Relaxed surfaces of ZnInSbTe (R3m)

Miller indices refer to the conventional cell with roughly a = 4.5 Å, c = 21.7 Å. A slab's termination, or an adsorbate's site, needn't be the most stable one. Unless it was free, the lattice is the bulk crystal's, which may come from another functional.

A (11-20) slab (7 In, 7 Sb, 7 Te and 7 Zn atoms), relaxed in r2SCAN+rVV10:
28
Lattice="7.7198 0 0 -2.5985 7.3095 0 0 0 27.7766" pbc="T T F"
Sb 2.573 0.723 6.691
Te 5.164 4.599 7.24
In 2.701 3.308 7.643
Zn -2.223 7.178 7.805
In 3.722 0.085 9.19
Sb 1.041 4.609 9.41
Te 6.426 1.002 9.516
Zn 6.308 3.706 9.451
Sb 2.447 0.902 11.573
In 2.435 3.684 11.649
Zn 7.69 0.049 11.703
Te 5.116 4.645 11.691
In 3.763 0.045 13.888
Te 6.454 0.997 13.888
Zn 6.341 3.705 13.888
Sb 1.078 4.579 13.888
Zn 7.69 0.049 16.074
In 2.435 3.684 16.128
Te 5.116 4.645 16.086
Sb 2.447 0.902 16.203
Te 6.426 1.002 18.26
Zn 6.308 3.706 18.325
Sb 1.041 4.609 18.367
In 3.722 0.085 18.587
Zn -2.223 7.178 19.971
In 2.701 3.308 20.134
Te 5.164 4.599 20.537
Sb 2.573 0.723 21.086

A (01-18) slab (7 In, 7 Sb, 7 Te and 7 Zn atoms), relaxed in r2SCAN+rVV10 with the first 12 atoms held:
28
Lattice="4.4789 0 0 0 12.645 0 0 0 27.8805" pbc="T T F"
Sb 0 7.798 11.632
Zn 2.239 3.124 11.729
In 2.239 9.418 11.689
Te 0 1.583 11.786
Sb 2.239 4.625 13.864
In 0 6.245 13.92
Te 2.239 11.055 14.017
Zn 0 12.596 13.96
Sb 0 1.452 16.095
In 2.239 3.072 16.151
Te 0 7.883 16.248
Zn 2.239 9.423 16.192
Sb 0 1.429 6.846
Te 0 7.635 7.199
In 2.239 2.772 7.729
Zn 2.239 8.882 7.846
In 0 0.011 9.332
Sb 2.239 10.99 9.369
Zn 0 6.336 9.471
Te 2.239 4.793 9.638
Te 2.239 4.865 18.345
Sb 2.239 10.863 18.392
In 0 12.517 18.412
Zn 0 6.419 18.564
Zn 2.239 2.813 19.926
In 2.239 8.773 20.241
Te 0 1.653 20.658
Sb 0 7.34 21.013

A (10-14) slab (10 In, 10 Sb, 10 Te and 10 Zn atoms), relaxed in r2SCAN+rVV10 with the first 20 atoms held:
40
Lattice="8.925 0 0 0 8.9577 0 0 0 30.1748" pbc="T T F"
Te 2.309 0 11.872
Te 2.309 4.479 11.872
Sb 6.619 0 11.98
Sb 6.619 4.479 11.98
Zn 4.492 0 13.492
In 8.914 0 13.521
Zn 4.492 4.479 13.492
In 8.914 4.479 13.521
Te 4.556 2.239 15.033
Te 4.556 6.718 15.033
Sb 8.866 2.239 15.142
Sb 8.866 6.718 15.142
In 2.237 2.239 16.682
Zn 6.739 2.239 16.654
In 2.237 6.718 16.682
Zn 6.739 6.718 16.654
Te 6.804 0 18.194
Te 6.804 4.479 18.194
Sb 2.189 0 18.303
Sb 2.189 4.479 18.303
In 4.3 4.479 8.409
Sb 4.328 1.81 8.536
Sb 4.328 7.149 8.536
Zn 0.131 0 8.781
Te 0.1 2.451 8.811
Te 0.1 6.507 8.81
Zn 2.384 2.241 10.319
In 6.521 2.24 10.316
Zn 2.383 6.717 10.319
In 6.522 6.718 10.316
Zn 0.038 0.121 19.754
Zn 0.038 4.359 19.754
In 4.478 0.096 19.938
In 4.478 4.383 19.938
Te 0.345 6.718 21.223
Te 8.703 2.24 21.369
Zn 2.273 2.24 21.582
Sb 4.049 6.718 21.647
In 6.68 6.717 21.724
Sb 4.776 2.24 21.765

A (01-15) slab (5 In, 5 Sb, 5 Te and 5 Zn atoms), relaxed in r2SCAN+rVV10 with the first 8 atoms held:
20
Lattice="4.4789 0 0 2.2394 9.7314 0 0 0 27.8278" pbc="T T F"
Zn 4.479 9.153 11.552
Te 2.239 7.666 11.96
In 4.479 2.962 12.968
Sb 2.239 1.372 13.285
Zn 2.239 6.576 14.451
Te 4.479 5.089 14.859
In 2.239 0.385 15.868
Sb 2.239 8.526 16.184
Sb 2.239 6.275 7.073
In 4.479 7.84 7.417
Te 2.239 0.467 9.024
Zn 4.479 1.857 9.26
In 2.239 5.708 9.876
Sb 4.479 4.12 10.39
Te 2.24 2.666 17.547
Zn 4.479 4.234 17.508
In 2.24 7.379 18.808
Zn 2.24 0.966 19.536
Sb 4.479 5.813 19.535
Te 4.479 0.026 20.479
